Relaxed surfaces of As9Bi7O24 (P1)

Miller indices refer to the conventional cell with roughly a = 9.1 Å, b = 12.6 Å, c = 6.8 Å, alpha = 90.0°, beta = 126.0°, gamma = 90.0°. A slab's termination, or an adsorbate's site, needn't be the most stable one. Unless it was free, the lattice is the bulk crystal's, which may come from another functional.

A (010) slab (As9Bi7O24), relaxed in r2SCAN with the first 19 atoms held:
40
Lattice="6.7672 0 0 1.4172 7.3666 0 0 0 25.2098" pbc="T T F"
O 3.966 4.213 10.106
Bi 4.044 0.689 10.734
O 1.837 2.248 10.666
Bi 1.316 4.365 10.73
O 5.967 5.943 10.79
As 0.818 0.981 11.356
O 6.225 3.526 11.534
As 4.901 4.714 11.531
O 3.601 7.245 11.533
O 4.523 0.153 13.514
As 3.212 2.706 13.64
O 1.85 3.845 13.566
As 7.299 6.375 13.587
O 2.189 1.464 14.412
O 6.286 5.149 14.394
Bi 4.113 6.714 14.407
Bi 6.779 3.032 14.45
O 1.422 7.02 14.987
O 4.105 3.32 15.056
As 1.464 4.633 7.265
As 4.229 1.007 7.372
O 2.839 3.568 7.393
O 7.06 7.223 7.471
O 2.48 6.015 7.947
As 0.473 0.35 8.115
Bi 4.692 4.368 8.122
O 5.16 2.299 8.151
O 7.324 4.219 8.734
O 3.36 0.351 8.759
O 6.779 0.256 9.893
O 0.771 3.308 16.431
O 4.888 6.965 16.393
Bi 7.551 6.781 16.999
O 5.577 1.509 17.149
Bi 3.448 3.102 17.059
O 2.909 5.198 17.154
O 1.202 0.289 17.698
O 5.282 3.95 17.78
As 3.946 6.499 17.844
As 6.61 2.791 17.876

A (010) slab (As9Bi7O24), relaxed in r2SCAN with the first 20 atoms held:
40
Lattice="6.7672 0 0 1.4172 7.3666 0 0 0 25.1687" pbc="T T F"
O 4.904 6.985 10.102
O 0.715 3.377 10.164
O 2.942 5.191 10.749
Bi 7.527 6.763 10.716
O 5.595 1.507 10.752
Bi 3.404 3.076 10.802
O 1.206 0.255 11.422
As 3.946 6.463 11.516
As 6.613 2.717 11.585
O 5.241 3.852 11.696
O 2.842 3.712 13.634
As 1.448 4.777 13.666
O 5.67 0.007 13.781
As 4.214 1.121 13.812
O 2.46 6.107 14.416
As 0.491 0.462 14.54
Bi 4.71 4.467 14.507
O 5.093 2.378 14.679
O 3.367 0.36 15.146
O 7.333 4.26 15.105
O 4.548 0.242 7.331
As 7.295 6.449 7.257
As 3.231 2.804 7.351
O 1.897 3.954 7.466
O 2.196 1.5 8.036
O 6.252 5.165 7.96
Bi 4.163 6.771 8.121
Bi 6.832 3.083 8.166
O 1.432 6.971 8.714
O 4.157 3.283 8.809
O 6.697 0.362 16.274
O 3.908 4.345 16.501
Bi 3.963 0.709 17.127
Bi 1.23 4.385 17.113
O 1.806 2.288 17.177
O 5.953 6.001 17.364
As 0.771 0.972 17.788
O 6.153 3.509 17.774
O 3.544 7.228 17.835
As 4.857 4.701 17.968
